Relaxed surfaces of Ni6O7 (R-3)

Miller indices refer to the conventional cell with roughly a = 7.7 Å, c = 7.1 Å. A slab's termination, or an adsorbate's site, needn't be the most stable one. Unless it was free, the lattice is the bulk crystal's, which may come from another functional.

A (3-2-12) slab (30 Ni and 35 O atoms, net moment 12.3 μB), relaxed in r2SCAN with the first 13 atoms held:
65
Lattice="6.41 0 0 1.1083 9.1674 0 0 0 22.588" pbc="T T F"
O 6.94 4.601 11.127
O 1.879 0.552 11.171
Ni 3.736 7.834 11.197
O 5.762 8.22 11.24
O 5.919 1.93 11.26
Ni 1.361 2.535 11.285
O 3.194 3.337 11.26
Ni 5.115 3.809 11.306
Ni 2.494 5.182 11.294
O 4.494 5.86 11.29
Ni 6.379 6.441 11.261
Ni 1.125 9.101 11.251
O 1.795 7.057 11.461
O 1.768 7.252 6.872
Ni 3.891 1.347 7.1
O 5.848 1.654 7.13
Ni 2.586 5.172 7.146
O 1.893 0.498 7.229
Ni 1.153 2.604 7.184
O 3.017 3.154 7.216
O 0.759 4.612 7.207
O 4.346 5.994 7.238
Ni 6.372 6.431 7.157
Ni 3.664 7.783 7.228
O 5.718 8.464 7.244
Ni 1.16 9.038 7.155
O 3.783 1.362 9.079
O 6.412 0.028 9.218
Ni 1.955 0.554 9.215
Ni 5.73 1.901 9.21
O 1.255 2.565 9.241
Ni 3.212 3.18 9.171
Ni 0.599 4.573 9.152
O 2.632 4.98 9.204
Ni 4.39 5.812 9.18
O 6.175 6.436 9.164
O 3.888 7.85 9.22
Ni 5.725 8.419 9.225
O 5.105 3.835 9.392
O 3.682 7.869 13.2
Ni 2.023 0.543 13.309
Ni 5.785 1.9 13.28
O 1.397 2.311 13.289
Ni 3.18 3.172 13.337
O 5.034 3.796 13.259
O 2.663 5.187 13.338
O 6.318 6.595 13.335
O 1.21 9.104 13.313
Ni 4.5 5.79 13.369
Ni 1.834 7.062 13.383
Ni 5.644 8.453 13.37
O 3.879 1.167 13.457
O 1.917 0.762 15.338
O 5.88 1.908 15.34
Ni 5.242 3.813 15.3
O 4.538 5.589 15.331
O 1.706 7.076 15.285
Ni 3.883 1.137 15.43
Ni 1.333 2.584 15.353
O 3.209 3.131 15.376
Ni 2.518 5.205 15.355
Ni 6.262 6.497 15.376
O 5.861 8.52 15.375
Ni 1.282 9.049 15.371
O 0.714 4.347 15.643

A (02-21) slab (24 Ni and 28 O atoms, net moment 8.2 μB), relaxed in r2SCAN with the first 20 atoms held:
52
Lattice="6.41 0 0 1.9426 6.2365 0 0 0 25.5142" pbc="T T F"
Ni 3.431 1.082 10.624
O 3.399 3.155 10.673
Ni 3.376 5.191 11.017
O 1.546 1.053 11.205
Ni 1.567 3.1 11.472
Ni 5.956 0.99 11.88
O 1.603 5.092 11.893
O 6.125 3.016 12.072
Ni 5.986 5.011 12.272
O 3.992 0.767 12.443
O 4.045 5.197 13.072
Ni 2.167 0.866 13.248
O 2.085 2.791 13.435
O 0.246 0.774 13.713
Ni 2.22 4.937 13.665
Ni 6.632 2.81 14.058
O 6.745 4.909 14.246
Ni 4.823 0.719 14.513
O 4.859 2.711 14.934
Ni 4.745 4.845 14.921
O 2.023 3.784 7.162
O 6.426 1.351 7.416
Ni 1.9 5.645 7.376
Ni 6.605 3.434 7.588
O 6.424 5.519 7.56
Ni 4.638 1.351 8.055
O 4.69 3.494 8.294
Ni 4.792 5.459 8.461
O 2.851 1.178 8.786
Ni 2.746 3.408 8.835
O 2.949 5.43 9.019
Ni 0.832 1.203 9.247
O 7.307 3.167 9.489
O 5.303 1.338 10.018
Ni 5.367 3.268 10.211
O 5.246 5.223 10.426
O 2.975 0.63 15.102
Ni 2.835 2.637 15.319
O 2.818 4.625 15.474
O 0.891 2.774 16.056
Ni 7.342 4.711 16.285
O 5.249 0.461 16.513
Ni 5.477 2.514 16.725
O 5.371 4.599 16.808
Ni 3.386 0.453 17.062
O 3.505 2.585 17.283
Ni 3.558 4.562 17.467
Ni 1.602 2.443 17.926
O 1.769 0.207 17.992
O 1.795 4.526 18.077
Ni 6.258 0.262 18.206
O 6.197 2.132 18.391

A (12-32) slab (30 Ni and 35 O atoms, net moment 10.6 μB), relaxed in r2SCAN with the first 27 atoms held:
65
Lattice="6.41 0 0 -1.3138 9.1383 0 0 0 25.2211" pbc="T T F"
O 4.7 0.722 10.535
O 0.143 2.881 10.732
Ni -0.526 7.357 10.783
O 1.982 4.876 11.14
Ni 2.699 0.438 11.15
Ni 4.721 2.564 11.468
O 0.736 0.04 11.606
O 3.943 7.266 11.599
Ni 0.119 4.686 11.734
O 2.868 2.285 12.005
Ni 2.117 6.823 12.072
Ni 4.007 9.005 12.399
O 4.756 4.302 12.528
O 0.232 6.604 12.61
O 2.086 8.762 12.807
Ni 2.73 4.1 12.858
O 5.239 1.619 13.216
Ni 4.642 6.319 13.225
Ni 0.253 8.445 13.543
O 0.789 4.009 13.674
O 2.678 5.921 13.682
Ni 3.376 1.429 13.81
Ni 5.374 3.566 14.147
O 4.811 8.166 14.081
Ni 0.853 5.747 14.474
O 1.603 1.045 14.603
O 3.489 3.346 14.686
O 3.16 2.536 7.222
O 5.093 4.577 7.637
Ni 1.393 2.195 7.737
Ni 3.304 4.24 7.987
O 5.99 1.926 8.344
Ni 5.055 6.301 8.406
O 1.474 4.054 8.547
O 3.165 6.121 8.54
Ni 4.032 1.629 8.693
Ni -0.533 3.715 9.104
O 5.097 8.078 9.085
Ni 1.519 5.802 9.414
O 2.085 1.361 9.468
O 3.959 3.319 9.706
Ni 3.324 7.909 9.746
Ni 0.186 0.907 9.912
O -0.333 5.527 9.892
Ni 2.086 3.116 10.338
O 1.515 7.536 10.373
Ni 6 0.861 14.929
O 5.288 5.522 14.929
Ni 1.5 3.105 15.366
O 0.719 7.583 15.355
O 4.093 0.672 15.549
Ni 3.442 5.299 15.521
O 5.951 2.704 15.801
Ni 5.259 7.321 15.846
O 1.668 5.022 16.139
Ni 2.237 0.246 16.188
Ni 4.048 2.368 16.552
O 3.606 6.974 16.737
O -1.146 9.105 16.71
O 2.117 2.039 16.927
Ni 1.683 6.794 16.902
Ni 3.458 8.857 17.26
Ni 0.268 1.794 17.488
O 1.68 8.532 17.659
O 4.903 1.45 17.988

A (0001) slab (30 Ni and 35 O atoms, net moment 12 μB), relaxed in r2SCAN with the first 20 atoms held:
65
Lattice="7.6295 0 0 -3.7608 6.6864 0 0 0 25.7928" pbc="T T F"
O 4.196 0.627 11.539
O 1.923 2.51 11.6
O 4.806 3.593 11.654
O -0.899 1.744 11.81
O -0.135 4.498 11.756
O 2.431 5.265 11.844
O -2.252 6.361 11.79
Ni 0.884 1.277 12.831
Ni 5.724 0.383 12.89
Ni -1.371 3.213 12.944
Ni 1.402 4.129 12.937
Ni 4.124 5.125 12.86
Ni -0.731 6.058 12.969
O 0.334 2.86 13.922
O -1.939 4.743 13.983
O 0.944 5.827 14.037
O 7.394 0.045 14.139
O 2.33 0.812 14.227
O 5.276 1.908 14.173
O 2.869 3.977 14.193
O 7.498 0.122 7.239
O 3.184 3.742 7.242
O 2.505 1.086 7.263
O 5.209 1.852 7.27
Ni 4.761 3.43 8.139
Ni 2.696 5.402 8.135
Ni -2.32 6.503 8.146
Ni 4.086 0.7 8.17
Ni -0.785 1.551 8.193
Ni 2.047 2.631 8.167
O 5.597 0.221 9.145
O 4.479 5.048 9.055
O 0.868 1.529 9.165
O -1.348 3.054 9.27
O 1.608 4.114 9.338
O -0.779 6.243 9.253
O 3.634 2.281 9.473
Ni 0.316 2.909 10.504
Ni -1.796 4.844 10.508
Ni 0.957 5.724 10.473
Ni 2.484 0.968 10.587
Ni 5.246 1.918 10.559
Ni 3.096 3.813 10.632
Ni 4.056 0.664 15.175
Ni 1.879 2.57 15.201
Ni 4.619 3.491 15.168
Ni -0.776 1.607 15.32
Ni 2.429 5.483 15.339
Ni -2.442 6.299 15.369
O 3.539 2.217 16.354
O 5.588 0.392 16.464
O 0.905 1.317 16.496
O 4.088 4.929 16.493
O 1.497 4.265 16.726
O -1.313 2.966 16.758
O -1.021 6.075 16.784
Ni 0.381 2.869 17.614
Ni -1.954 4.624 17.626
Ni 0.759 5.82 17.589
Ni 2.424 1.025 17.674
Ni 5.1 1.855 17.669
Ni 3.054 3.778 17.668
O 3.996 0.671 18.589
O 1.981 2.58 18.581
O 4.604 3.388 18.6

A (10-11) slab (18 Ni and 21 O atoms, net moment 6 μB), relaxed in r2SCAN with the first 15 atoms held:
39
Lattice="4.9861 0 0 0.932 4.965 0 0 0 28.048" pbc="T T F"
O 0.183 0.65 11.238
O 1.675 3.013 11.9
Ni 5.112 4.153 12.299
O 2.478 0.087 12.762
Ni 0.926 1.436 12.932
O 4.286 2.614 13.571
Ni 2.645 3.63 13.732
O 1.085 4.79 14.068
Ni 3.432 1.014 14.434
O 1.741 2.168 14.605
Ni 5.129 3.219 15.18
O 3.586 4.439 15.394
Ni 0.981 0.474 15.845
O 4.39 1.578 16.148
O 0.896 3.94 16.81
O 2.452 2.17 7.252
Ni 0.897 3.154 7.541
O 4.283 4.174 7.875
Ni 1.849 0.522 8.044
O 5.129 1.644 8.622
Ni 3.434 2.737 8.788
O 1.85 3.985 9.134
Ni 4.221 0.095 9.516
O 2.562 1.248 9.76
Ni 0.942 2.276 10.268
O 4.355 3.479 10.425
Ni 2.7 4.512 10.932
Ni 3.383 0.109 17.182
O 1.718 1.062 17.696
Ni 5.112 2.359 17.835
O 3.451 3.374 18.406
Ni 1.852 4.513 18.604
O 4.222 0.65 19.009
Ni 2.638 1.886 19.338
O 0.964 3.01 19.552
Ni 4.236 4.106 20.081
O 1.793 0.449 20.23
Ni 5.176 1.49 20.579
O 3.615 2.469 20.869

A (11-20) slab (18 Ni and 21 O atoms, net moment 8 μB), relaxed in r2SCAN with the first 13 atoms held:
39
Lattice="5.0517 0 0 -1.6873 6.3104 0 0 0 24.8439" pbc="T T F"
Ni 1.04 5.175 10.803
O 4.3 2.12 10.968
Ni 3.549 3.823 11.421
O 2.065 0.668 11.48
Ni 0.977 2.45 11.933
O 2.701 5.473 11.973
O 0.247 4.31 12.358
Ni 3.603 1.115 12.47
O 2.634 2.895 12.911
Ni -0.662 5.996 12.967
O 0.155 1.406 13.5
Ni 1.867 4.695 13.572
O 2.751 0.279 14.041
Ni 1.958 2.242 7.128
O 3.451 5.168 7.231
O 1.155 3.836 7.643
Ni 4.407 0.505 7.694
O 3.598 2.226 8.064
Ni 0.074 5.478 8.077
O 1.102 1.104 8.395
Ni 2.694 4.269 8.665
Ni 0.166 2.814 9.127
O 1.673 5.987 9.115
Ni 2.693 1.474 9.739
O -0.75 4.496 9.713
O 1.86 3.325 10.186
Ni 1.947 2.088 14.591
O 3.52 5.347 14.812
Ni 4.454 0.712 15.215
O 1.315 3.916 15.28
O 3.745 2.378 15.829
Ni 0.218 5.616 15.811
O 1.111 1.272 16.187
Ni 2.812 4.31 16.348
Ni 0.297 2.954 16.725
O 1.884 6.222 16.678
O -0.588 4.505 17.186
Ni 2.714 1.561 17.294
O 1.919 3.266 17.651
